Relaxed surfaces of NiLaO2 (P4/mmm)

Miller indices refer to the conventional cell with roughly a = 3.9 Å, c = 3.4 Å. A slab's termination, or an adsorbate's site, needn't be the most stable one. Unless it was free, the lattice is the bulk crystal's, which may come from another functional.

A (001) slab with O added as an adsorbate (6 La, 6 Ni and 13 O atoms, net moment 1.3 μB), relaxed in RPBE with the first 19 atoms held:
25
Lattice="5.6613 0 0 0 5.6613 0 0 0 25.8794" pbc="T T F"
Ni 2.831 2.831 6.859
O 1.548 1.548 6.985
O 4.114 4.114 6.985
La 2.831 0 8.175
La 0 2.831 8.175
O 4.27 1.392 9.735
O 1.392 4.27 9.735
Ni 0 0 10.016
Ni 2.831 2.831 9.966
O 1.411 1.411 10.187
O 4.251 4.251 10.187
La 2.831 0 11.683
La 0 2.831 11.683
O 4.242 1.42 13.18
O 1.42 4.242 13.18
Ni 0 0 13.401
Ni 2.831 2.831 13.352
O 1.439 1.439 13.632
O 4.222 4.222 13.632
La 5.544 2.862 15.411
La 2.862 5.544 15.411
O 4.453 1.237 16.565
O 4.122 4.122 16.589
O 1.237 4.453 16.565
Ni 5.445 5.445 17.015

A (001) slab with CO added as an adsorbate (1 C, 6 La, 6 Ni and 13 O atoms), relaxed in RPBE with the first 19 atoms held:
26
Lattice="5.6613 0 0 0 5.6613 0 0 0 25.8794" pbc="T T F"
Ni 2.831 2.831 6.859
O 1.548 1.548 6.985
O 4.114 4.114 6.985
La 2.831 0 8.175
La 0 2.831 8.175
O 4.27 1.392 9.735
O 1.392 4.27 9.735
Ni 0 0 10.016
Ni 2.831 2.831 9.966
O 1.411 1.411 10.187
O 4.251 4.251 10.187
La 2.831 0 11.683
La 0 2.831 11.683
O 4.242 1.42 13.18
O 1.42 4.242 13.18
Ni 0 0 13.401
Ni 2.831 2.831 13.352
O 1.439 1.439 13.632
O 4.222 4.222 13.632
La 5.65 2.838 15.201
La 2.839 5.652 15.199
O 4.544 1.188 16.285
O 1.188 4.548 16.286
Ni 5.245 5.246 17.129
C 4.368 4.38 18.364
O 3.817 3.835 19.229

A (001) slab (6 La, 6 Ni and 12 O atoms), relaxed in RPBE with the first 19 atoms held:
24
Lattice="5.6613 0 0 0 5.6613 0 0 0 25.8794" pbc="T T F"
Ni 2.831 2.831 6.859
O 1.548 1.548 6.985
O 4.114 4.114 6.985
La 2.831 0 8.175
La 0 2.831 8.175
O 4.27 1.392 9.735
O 1.392 4.27 9.735
Ni 0 0 10.016
Ni 2.831 2.831 9.966
O 1.411 1.411 10.187
O 4.251 4.251 10.187
La 2.831 0 11.683
La 0 2.831 11.683
O 4.242 1.42 13.18
O 1.42 4.242 13.18
Ni 0 0 13.401
Ni 2.831 2.831 13.352
O 1.439 1.439 13.632
O 4.222 4.222 13.632
La 5.651 2.815 15.187
La 2.815 5.651 15.186
O 4.366 1.268 16.38
O 1.27 4.367 16.38
Ni 5.644 5.644 16.508
